Relaxed structures: Au(111) on CaO(110) (rock salt structure)

The metal film is strained to fit the substrate, and the learned potential PET-MAD placed it. DFT then relaxed the substrate's upper half and the film's two nearest planes, with the rest of the film rigid.

The interface (56 Au, 30 Ca and 30 O atoms), relaxed in r2SCAN+rVV10:
116
Lattice="0 4.7797 0 -20.2787 0 0 0 0 27.7676" pbc="T T F"
Ca -18.592 2.391 5.5
Ca -15.212 2.391 5.5
Ca -11.832 2.391 5.5
Ca -8.452 2.391 5.5
Ca -5.073 2.391 5.5
Ca -1.693 2.391 5.5
O -18.588 4.779 5.531
O -15.208 4.779 5.531
O -11.828 4.779 5.531
O -8.449 4.779 5.531
O -5.069 4.779 5.531
O -1.689 4.779 5.531
O -16.9 2.39 7.043
O -13.52 2.39 7.043
O -10.14 2.39 7.043
O -6.76 2.39 7.043
O -3.381 2.39 7.043
O -0.001 2.39 7.043
Ca -16.898 4.778 7.042
Ca -13.518 4.778 7.042
Ca -10.139 4.778 7.042
Ca -6.759 4.778 7.042
Ca -3.379 4.778 7.042
Ca 0.001 4.778 7.042
O -18.589 0 8.796
O -15.209 0 8.796
O -11.829 0 8.796
O -8.45 0 8.796
O -5.07 0 8.796
O -1.69 0 8.796
Ca -18.589 2.39 8.796
Ca -15.209 2.39 8.796
Ca -11.829 2.39 8.796
Ca -8.45 2.39 8.796
Ca -5.07 2.39 8.796
Ca -1.69 2.39 8.796
Ca -6.766 0 10.53
O -20.261 2.387 10.508
O -16.906 2.387 10.509
O -13.545 2.388 10.514
O -10.165 2.389 10.531
O -6.749 2.389 10.547
O -3.358 2.388 10.519
Ca -20.26 4.777 10.463
Ca -16.905 4.778 10.465
Ca -13.541 4.778 10.473
Ca -10.155 4.779 10.508
Ca -3.361 4.778 10.479
O -18.578 4.776 12.021
O -15.248 4.776 12.022
O -11.903 4.777 12.039
O -8.483 4.779 12.03
O -1.634 4.775 12.011
Ca -18.581 2.385 12.116
Ca -15.234 2.386 12.111
Ca -11.867 2.388 12.11
Ca -8.469 2.39 12.132
Ca -5.043 2.389 12.117
Ca -1.657 2.385 12.1
O -5.002 4.778 12.05
Au -4.086 4.774 14.222
Au -1.164 4.762 14.228
Au -18.487 4.766 14.265
Au -15.517 4.767 14.26
Au -12.565 4.77 14.27
Au -9.694 0.002 14.376
Au -6.893 0.012 14.663
Au -16.994 2.375 14.843
Au -20 2.373 14.854
Au -14.02 2.377 14.87
Au -2.646 2.371 14.893
Au -11.142 2.382 14.951
Au -8.32 2.399 15.03
Au -5.466 2.397 15.005
Au -19.927 4.742 16.741
Au -17.039 4.744 16.742
Au -2.529 4.73 16.738
Au -14.159 4.737 16.767
Au -11.286 4.718 16.937
Au -5.378 4.7 17.139
Au -8.376 4.694 17.173
Au -18.48 2.355 17.348
Au -12.728 2.336 17.377
Au -9.83 2.306 17.4
Au -6.873 2.296 17.402
Au -3.929 2.318 17.391
Au -1.074 2.349 17.37
Au -15.6 2.352 17.356
Au -19.924 1.544 19.689
Au -17.028 1.544 19.689
Au -14.131 1.544 19.689
Au -11.234 1.544 19.689
Au -8.337 1.544 19.689
Au -5.44 1.544 19.689
Au -2.543 1.544 19.689
Au -18.476 3.934 19.689
Au -15.579 3.934 19.689
Au -12.682 3.934 19.689
Au -9.785 3.934 19.689
Au -6.888 3.934 19.689
Au -3.991 3.934 19.689
Au -1.094 3.934 19.689
Au -18.476 0.747 22.056
Au -15.579 0.747 22.056
Au -12.682 0.747 22.056
Au -9.785 0.747 22.056
Au -6.888 0.747 22.056
Au -3.991 0.747 22.056
Au -1.094 0.747 22.056
Au -19.924 3.137 22.056
Au -17.028 3.137 22.056
Au -14.131 3.137 22.056
Au -11.234 3.137 22.056
Au -8.337 3.137 22.056
Au -5.44 3.137 22.056
Au -2.543 3.137 22.056

The substrate's slab alone (30 Ca and 30 O atoms), relaxed in r2SCAN+rVV10:
60
Lattice="0 4.7797 0 -20.2787 0 0 0 0 27.7676" pbc="T T F"
Ca -18.592 2.391 5.5
Ca -15.212 2.391 5.5
Ca -11.832 2.391 5.5
Ca -8.452 2.391 5.5
Ca -5.073 2.391 5.5
Ca -1.693 2.391 5.5
O -18.588 4.779 5.531
O -15.208 4.779 5.531
O -11.828 4.779 5.531
O -8.449 4.779 5.531
O -5.069 4.779 5.531
O -1.689 4.779 5.531
O -16.9 2.39 7.043
O -13.52 2.39 7.043
O -10.14 2.39 7.043
O -6.76 2.39 7.043
O -3.381 2.39 7.043
O -0.001 2.39 7.043
Ca -16.898 4.778 7.042
Ca -13.518 4.778 7.042
Ca -10.139 4.778 7.042
Ca -6.759 4.778 7.042
Ca -3.379 4.778 7.042
Ca 0.001 4.778 7.042
O -18.589 0 8.796
O -15.209 0 8.796
O -11.829 0 8.796
O -8.45 0 8.796
O -5.07 0 8.796
O -1.69 0 8.796
Ca -18.589 2.39 8.796
Ca -15.209 2.39 8.796
Ca -11.829 2.39 8.796
Ca -8.45 2.39 8.796
Ca -5.07 2.39 8.796
Ca -1.69 2.39 8.796
Ca -16.897 0.001 10.551
Ca -13.518 0.001 10.551
Ca -10.138 0.001 10.551
Ca -6.758 0.001 10.551
Ca -3.378 0.001 10.551
Ca 0.002 0.001 10.551
O -16.9 2.39 10.555
O -13.52 2.39 10.555
O -10.14 2.39 10.555
O -6.761 2.39 10.555
O -3.381 2.39 10.555
O -0.001 2.39 10.555
Ca -18.59 2.395 12.093
Ca -15.21 2.395 12.093
Ca -11.831 2.395 12.093
Ca -8.451 2.395 12.093
Ca -5.071 2.395 12.093
Ca -1.691 2.395 12.093
O -18.59 4.771 12.06
O -15.21 4.771 12.06
O -11.831 4.771 12.06
O -8.451 4.771 12.06
O -5.071 4.771 12.06
O -1.691 4.771 12.06

The strained film alone (56 Au atoms), relaxed in r2SCAN+rVV10:
56
Lattice="0 4.7797 0 -20.2787 0 0 0 0 27.7676" pbc="T T F"
Au -19.887 1.56 14.051
Au -16.99 1.56 14.051
Au -14.093 1.56 14.051
Au -11.196 1.56 14.051
Au -8.299 1.56 14.051
Au -5.402 1.56 14.051
Au -2.505 1.56 14.051
Au -18.439 3.95 14.051
Au -15.542 3.95 14.051
Au -12.645 3.95 14.051
Au -9.748 3.95 14.051
Au -6.851 3.95 14.051
Au -3.954 3.95 14.051
Au -1.057 3.95 14.051
Au -18.442 0.798 16.546
Au -15.545 0.798 16.546
Au -12.648 0.798 16.546
Au -9.751 0.798 16.546
Au -6.854 0.798 16.546
Au -3.958 0.798 16.546
Au -1.061 0.798 16.546
Au -19.891 3.188 16.546
Au -16.994 3.188 16.546
Au -14.097 3.188 16.546
Au -11.2 3.188 16.546
Au -8.303 3.188 16.546
Au -5.406 3.188 16.546
Au -2.509 3.188 16.546
Au -18.442 2.377 18.974
Au -15.545 2.377 18.974
Au -12.648 2.377 18.974
Au -9.751 2.377 18.974
Au -6.854 2.377 18.974
Au -3.957 2.377 18.974
Au -1.06 2.377 18.974
Au -19.89 4.766 18.974
Au -16.993 4.766 18.974
Au -14.096 4.766 18.974
Au -11.199 4.766 18.974
Au -8.302 4.766 18.974
Au -5.405 4.766 18.974
Au -2.508 4.766 18.974
Au -19.89 1.58 21.341
Au -16.993 1.58 21.341
Au -14.096 1.58 21.341
Au -11.199 1.58 21.341
Au -8.302 1.58 21.341
Au -5.405 1.58 21.341
Au -2.508 1.58 21.341
Au -18.442 3.97 21.341
Au -15.545 3.97 21.341
Au -12.648 3.97 21.341
Au -9.751 3.97 21.341
Au -6.854 3.97 21.341
Au -3.957 3.97 21.341
Au -1.06 3.97 21.341
